Relaxed point defects in Y5Si3 (P63/mcm)

Each is one defect in a periodic cell, named by the atoms that it adds and removes. Nearby atoms may have rearranged, and its site needn't be the most stable one. Unless it was free, the lattice is the bulk crystal's, which may come from another functional.

One interstitial Se atom (SeSi24Y40, net moment 2.1 μB), relaxed in r2SCAN with the lattice free:
65
Lattice="-8.4829 0 6.4229 0 0 -12.8457 0.0001 -14.6955 -25.6913" pbc="T T T"
Si -5.112 -14.683 -33.769
Y -2.061 -14.683 -33.71
Si -3.311 -14.683 -30.491
Y -1.027 -12.879 -30.529
Y -6.321 -14.683 -30.382
Y -4.232 -12.181 -28.902
Y -0.007 -9.744 -28.911
Y -2.143 -14.683 -27.423
Si -5.154 -14.683 -27.314
Y -7.438 -12.879 -27.276
Si -1.67 -11.761 -27.345
Y -4.207 -12.237 -25.69
Y -6.404 -14.683 -24.095
Si -6.807 -11.787 -24.082
Si -2.57 -10.208 -24.074
Y -5.27 -9.123 -24.077
Si -3.353 -14.683 -24.036
Y -1.065 -12.817 -23.97
Y -4.232 -12.219 -22.48
Y -7.4 -12.817 -20.989
Si -1.658 -11.787 -20.877
Si -5.895 -10.208 -20.885
Y -3.195 -9.123 -20.883
Y -6.3 -7.336 -20.86
Si -0.893 -7.336 -20.858
Se -8.474 -14.683 -19.268
Y -4.258 -12.237 -19.269
Y -8.474 -9.814 -19.268
Si -2.566 -10.22 -17.679
Y -5.262 -9.114 -17.665
Si -7.572 -7.336 -17.693
Y -2.17 -7.336 -17.689
Y -5.262 -5.557 -17.665
Si -2.566 -4.451 -17.679
Si -6.794 -11.761 -17.614
Y -0.007 -4.928 -16.066
Y -8.458 -9.744 -16.048
Si -1.67 -2.91 -14.5
Si -5.899 -10.22 -14.435
Y -3.203 -9.114 -14.449
Y -6.295 -7.336 -14.424
Si -0.893 -7.336 -14.42
Y -3.203 -5.557 -14.449
Si -5.899 -4.451 -14.435
Y -8.474 -9.777 -12.845
Y -8.474 -4.894 -12.845
Y -4.207 -2.434 -12.844
Si -7.571 -7.336 -11.255
Y -2.164 -7.336 -11.253
Y -5.27 -5.549 -11.231
Si -2.57 -4.464 -11.229
Si -6.807 -2.884 -11.236
Y -1.065 -1.854 -11.125
Y -4.232 -2.452 -9.634
Y -7.4 -1.854 -8.143
Y -3.195 -5.549 -8.037
Si -5.895 -4.464 -8.039
Si -1.658 -2.884 -8.031
Y -8.474 -4.857 -6.423
Y -4.258 -2.434 -6.423
Si -6.794 -2.91 -4.768
Y -1.027 -1.792 -4.837
Y -8.458 -4.928 -3.202
Y -4.232 -2.491 -3.211
Y -7.438 -1.792 -1.585
